Relaxed surfaces of Mg3CdTe4 (P-4m2)

Miller indices refer to the conventional cell with roughly a = 4.6 Å, c = 13.0 Å. A slab's termination, or an adsorbate's site, needn't be the most stable one. Unless it was free, the lattice is the bulk crystal's, which may come from another functional.

A (001) slab (1 Cd, 3 Mg and 4 Te atoms), relaxed in r2SCAN+rVV10 with the first 4 atoms held:
8
Lattice="4.571 0 0 0 4.571 0 0 0 25.6181" pbc="T T F"
Mg 2.286 2.286 10.435
Te 2.286 0 12.035
Mg 0 0 13.637
Te 0 2.286 15.239
Cd 0 0 7.085
Te 0 2.286 8.759
Mg 2.286 2.286 16.922
Te 2.286 0 18.482

A (100) slab (3 Cd, 9 Mg and 12 Te atoms), relaxed in r2SCAN+rVV10 with the first 8 atoms held:
24
Lattice="4.571 0 0 0 12.8945 0 0 0 25.8076" pbc="T T F"
Mg 2.286 3.203 11.761
Te 0 4.791 11.761
Mg 2.286 9.692 11.761
Te 0 11.292 11.761
Mg 0 0 14.047
Te 2.286 1.602 14.047
Cd 0 6.447 14.047
Te 2.286 8.104 14.047
Te 0 4.94 6.956
Te 0 11.421 7.031
Mg 2.286 3.66 7.703
Mg 2.286 10.112 7.704
Cd 0 6.362 9.374
Mg 0 12.85 9.399
Te 2.286 1.58 9.497
Te 2.286 8.049 9.513
Te 0 4.744 16.301
Te 0 11.247 16.293
Mg 2.286 3.142 16.42
Mg 2.286 9.637 16.411
Cd 0 6.909 18.029
Mg 0 0.424 18.094
Te 2.286 1.718 18.786
Te 2.286 8.243 18.804

A (114) slab (5 Cd, 15 Mg and 20 Te atoms), relaxed in r2SCAN+rVV10:
40
Lattice="6.4644 0 0 0 18.2599 0 0 0 23.5731" pbc="T T F"
Te 4.822 2.253 6.955
Te 4.776 6.864 7.036
Te 4.81 11.395 7.075
Te 4.813 15.962 7.067
Mg 6.117 13.678 7.745
Mg 6.118 18.247 7.74
Cd 6.096 4.56 7.769
Mg 6.124 9.117 7.754
Cd 3.428 2.271 9.386
Mg 3.375 6.843 9.42
Mg 3.373 11.39 9.437
Mg 3.366 15.947 9.421
Te 1.759 4.567 9.55
Te 1.744 9.114 9.532
Te 1.747 13.668 9.518
Te 1.761 18.23 9.487
Te 4.94 2.289 11.81
Mg 0.122 4.555 11.793
Te 4.935 6.827 11.777
Mg 0.108 9.106 11.787
Te 4.935 11.385 11.796
Mg 0.122 13.656 11.78
Te 4.94 15.922 11.763
Cd 0.124 18.236 11.787
Te 1.744 9.097 14.041
Te 1.759 13.644 14.023
Te 1.747 4.544 14.055
Mg 3.373 6.821 14.136
Te 1.761 18.241 14.087
Mg 3.366 2.264 14.152
Mg 3.375 11.368 14.154
Cd 3.428 15.941 14.187
Mg 6.117 4.533 15.828
Mg 6.124 9.094 15.819
Cd 6.096 13.651 15.804
Mg 6.118 18.224 15.834
Te 4.813 2.249 16.506
Te 4.81 6.816 16.498
Te 4.776 11.347 16.537
Te 4.822 15.958 16.618

A (113) slab (8 Cd, 24 Mg and 32 Te atoms), relaxed in r2SCAN+rVV10 with the first 26 atoms held:
64
Lattice="12.9289 0 0 3.2322 16.1336 0 0 0 24.7132" pbc="T T F"
Mg 6.464 9.689 10.432
Mg 12.929 9.689 10.432
Te 4.848 7.448 10.769
Te 11.313 7.448 10.769
Cd 6.464 5.153 11.065
Cd 12.929 5.153 11.065
Te 4.848 2.858 11.361
Te 11.313 2.858 11.361
Mg 6.464 0.617 11.698
Mg 12.929 0.617 11.698
Te 8.081 14.5 12.028
Te 14.545 14.5 12.028
Mg 3.232 12.248 12.357
Mg 9.697 12.248 12.357
Te 8.081 9.996 12.685
Te 14.545 9.996 12.685
Mg 3.232 7.746 13.015
Mg 9.697 7.746 13.015
Te 1.616 5.505 13.352
Te 8.081 5.505 13.352
Cd 3.232 3.21 13.648
Cd 9.697 3.21 13.648
Te 1.616 0.915 13.944
Te 8.081 0.915 13.944
Mg 6.464 14.808 14.281
Mg 12.929 14.808 14.281
Te 7.303 13.838 7.268
Te 14.73 13.768 7.376
Mg 4.489 14.116 7.769
Te 14.211 9.202 8.03
Te 7.783 9.376 8.023
Mg 8.912 11.834 8.363
Mg 2.63 11.46 8.484
Te 1.353 4.751 8.596
Te 7.857 4.804 8.634
Cd 2.701 7.096 9.065
Cd 9.127 7.212 9.053
Te 1.498 0.333 9.379
Te 7.929 0.257 9.351
Mg 2.83 2.71 9.535
Mg 9.17 2.632 9.625
Mg 13.001 14.316 9.625
Mg 6.601 14.44 9.813
Te 11.24 12.013 9.987
Te 4.836 12.012 10.116
Te 11.316 12.466 14.59
Te 4.77 12.499 14.722
Mg 13.074 10.002 14.905
Mg 5.948 5.794 15.082
Mg 6.542 10.209 15.085
Mg 12.508 5.583 15.174
Te 11.192 7.986 15.342
Te 4.69 8.152 15.358
Cd 5.923 1.299 15.635
Cd 12.37 1.105 15.668
Te 11.076 3.506 16.117
Te 4.603 3.654 16.079
Mg 9.118 13.048 16.221
Mg 15.366 12.635 16.346
Te 14.241 15.095 16.699
Te 7.765 15.305 16.672
Mg 10.954 10.367 16.93
Te 8.274 10.743 17.329
Te 13.772 10.625 17.446
